Computed properties of LaOsAl4 (Pmma)

LaOsAl4 was built from LaFeAl4 (Pmma; itself a constructed crystal) by replacing Fe by Os.

How was it computed?
VASP relaxed the cell in r2SCAN, with PBE PAW potentials (Al, La, Os), a 500 eV cutoff, Gaussian smearing of 0.1 eV. That geometry also served for the hybrid HSE06 (VASP). A copy was also relaxed with PBEsol (VASP) and the machine-learned potential PET-OMat-S.

Computing times, on virtual CPUs of a shared Intel Xeon server
Method | k-points | One run
r2SCAN (VASP) | 4×7×4 | 6.3 min on 4 CPUs
PBEsol (VASP) | 4×7×4 | 2.7 min on 2 CPUs
rMS-RPBEl (VASP) | 4×7×4 | 3.4 min on 2 CPUs
HSE06 (VASP) | 4×8×4 | 8.9 min on 16 CPUs
PET-OMat-S | n/a | under 1 s on 1 CPU
One run is the wall time to compute the 12-atom cell from scratch, at fixed geometry with those k-points, plus any analysis of its bands, orbitals and charges, which differs between methods. HSE06 (VASP) takes its exact exchange from every second k-point along each axis.

HSE06 tends to make a metal's bands too wide and its moments too large, so a GGA is often nearer to measurement. The density of states is a broadened average over interpolated bands, and can be 20% or more from the value at the Fermi level itself.

Where are the atoms?
The crystal is orthorhombic (Pmma). Its primitive cell in POSCAR format:
LaOsAl4
1.0
7.814 0 0
0 4.1956 0
0 0 7.0986
Al Os La
8 2 2
Direct
0 0 0
0.5 0 0
0.25 0.5 0.0362
0.75 0.5 0.9638
0.0709 0.5 0.7023
0.9291 0.5 0.2977
0.4291 0.5 0.7023
0.5709 0.5 0.2977
0.25 0 0.8058
0.75 0 0.1942
0.25 0 0.3751
0.75 0 0.6249

What is known of its stability?
At 0 K, PET-OMat-S finds no imaginary vibration in a supercell of 24 atoms.

What does the calculation predict?
Formation energy (eV/atom): r2SCAN gives −0.578, PBEsol gives −0.502, PET-OMat-S gives −0.527
Volume per atom (Å³): r2SCAN gives 19.39, PBEsol gives 19.04, PET-OMat-S gives 19.60
Bulk modulus (GPa): PET-OMat-S gives 89
Density of states within 0.4 eV of E_F (states/eV per atom): r2SCAN gives 0.39, HSE06 gives 0.32, PBEsol gives 0.42

It has no band gap in r2SCAN. It has none in HSE06 either.